Relaxed crystal structures

MgZnO2 (Pmc21), relaxed in r2SCAN:
{"group": "Pmc2_1", "cell": {"a": 3.265, "b": 5.614, "c": 5.153}, "sites": [["Zn", "2a", 0, 0.3329, 0], ["Mg", "2b", 0.5, 0.8294, 0.0002], ["O", "2a", 0, 0.3324, 0.3856], ["O", "2b", 0.5, 0.8362, 0.3839]]}

Mg7ZnO8 (P4/mmm), relaxed in r2SCAN:
{"group": "P4/mmm", "cell": {"a": 2.98, "c": 16.852}, "sites": [["Zn", "1a", 0, 0, 0], ["O", "1c", 0.5, 0.5, 0], ["Mg", "2h", 0.5, 0.5, 0.1252], ["O", "2g", 0, 0, 0.1267], ["Mg", "2g", 0, 0, 0.251], ["O", "2h", 0.5, 0.5, 0.2507], ["Mg", "2h", 0.5, 0.5, 0.3754], ["O", "2g", 0, 0, 0.3754], ["Mg", "1b", 0, 0, 0.5], ["O", "1d", 0.5, 0.5, 0.5]]}

Mg3Zn(O2)4 (R-3), relaxed in r2SCAN:
{"group": "R-3", "cell": {"a": 6.847, "c": 8.405}, "sites": [["Zn", "3a", 0, 0, 0], ["Mg", "9e", 0.5, 0, 0], ["O", "6c", 0, 0, 0.4114], ["O", "18f", 0.8939, 0.285, 0.1953]]}

Mg31ZnO32 (Pm-3m), relaxed in r2SCAN:
{"group": "Pm-3m", "cell": {"a": 8.413}, "sites": [["Zn", "1a", 0, 0, 0], ["Mg", "1b", 0.5, 0.5, 0.5], ["Mg", "3c", 0, 0.5, 0.5], ["Mg", "3d", 0.5, 0, 0], ["Mg", "12i", 0, 0.2499, 0.2499], ["Mg", "12j", 0.5, 0.2499, 0.2499], ["O", "6e", 0.2528, 0, 0], ["O", "6f", 0.2501, 0.5, 0.5], ["O", "8g", 0.2498, 0.2498, 0.2498], ["O", "12h", 0.2502, 0.5, 0]]}

Mg31ZnO32 (P4/mmm), relaxed in r2SCAN:
{"group": "P4/mmm", "cell": {"a": 2.975, "c": 67.306}, "sites": [["Zn", "1a", 0, 0, 0], ["O", "1c", 0.5, 0.5, 0], ["Mg", "2h", 0.5, 0.5, 0.0314], ["O", "2g", 0, 0, 0.0317], ["Mg", "2g", 0, 0, 0.0629], ["O", "2h", 0.5, 0.5, 0.0628], ["Mg", "2h", 0.5, 0.5, 0.094], ["O", "2g", 0, 0, 0.094], ["Mg", "2g", 0, 0, 0.1252], ["O", "2h", 0.5, 0.5, 0.1252], ["Mg", "2h", 0.5, 0.5, 0.1565], ["O", "2g", 0, 0, 0.1565], ["Mg", "2g", 0, 0, 0.1877], ["O", "2h", 0.5, 0.5, 0.1877], ["Mg", "2h", 0.5, 0.5, 0.2189], ["O", "2g", 0, 0, 0.2189], ["Mg", "2g", 0, 0, 0.2501], ["O", "2h", 0.5, 0.5, 0.2501], ["Mg", "2h", 0.5, 0.5, 0.2814], ["O", "2g", 0, 0, 0.2814], ["Mg", "2g", 0, 0, 0.3126], ["O", "2h", 0.5, 0.5, 0.3126], ["Mg", "2h", 0.5, 0.5, 0.3438], ["O", "2g", 0, 0, 0.3438], ["Mg", "2g", 0, 0, 0.3751], ["O", "2h", 0.5, 0.5, 0.3751], ["Mg", "2h", 0.5, 0.5, 0.4063], ["O", "2g", 0, 0, 0.4063], ["Mg", "2g", 0, 0, 0.4375], ["O", "2h", 0.5, 0.5, 0.4375], ["Mg", "2h", 0.5, 0.5, 0.4688], ["O", "2g", 0, 0, 0.4688], ["Mg", "1b", 0, 0, 0.5], ["O", "1d", 0.5, 0.5, 0.5]]}

MgZnO2 (P-4m2), relaxed in r2SCAN:
{"group": "P-4m2", "cell": {"a": 3.24, "c": 4.498}, "sites": [["Zn", "1a", 0, 0, 0], ["Mg", "1c", 0.5, 0.5, 0.5], ["O", "2g", 0, 0.5, 0.253]]}

MgZnO2 (P-4m2), relaxed in HSEsol:
{"group": "P-4m2", "cell": {"a": 3.219, "c": 4.47}, "sites": [["Zn", "1a", 0, 0, 0], ["Mg", "1c", 0.5, 0.5, 0.5], ["O", "2g", 0, 0.5, 0.2524]]}

Mg31ZnO32 (P4/mmm), relaxed in r2SCAN:
{"group": "P4/mmm", "cell": {"a": 11.899, "c": 4.207}, "sites": [["Zn", "1a", 0, 0, 0], ["Mg", "1c", 0.5, 0.5, 0], ["Mg", "2f", 0, 0.5, 0], ["Mg", "4l", 0.2498, 0, 0], ["Mg", "4n", 0.2499, 0.5, 0], ["Mg", "4j", 0.2507, 0.2507, 0], ["Mg", "4k", 0.1251, 0.1251, 0.5], ["Mg", "4k", 0.3751, 0.3751, 0.5], ["Mg", "8q", 0.125, 0.375, 0.5], ["O", "4j", 0.1267, 0.1267, 0], ["O", "4j", 0.3751, 0.3751, 0], ["O", "8p", 0.125, 0.3751, 0], ["O", "1b", 0, 0, 0.5], ["O", "1d", 0.5, 0.5, 0.5], ["O", "2e", 0, 0.5, 0.5], ["O", "4m", 0.2496, 0, 0.5], ["O", "4o", 0.2501, 0.5, 0.5], ["O", "4k", 0.2503, 0.2503, 0.5]]}
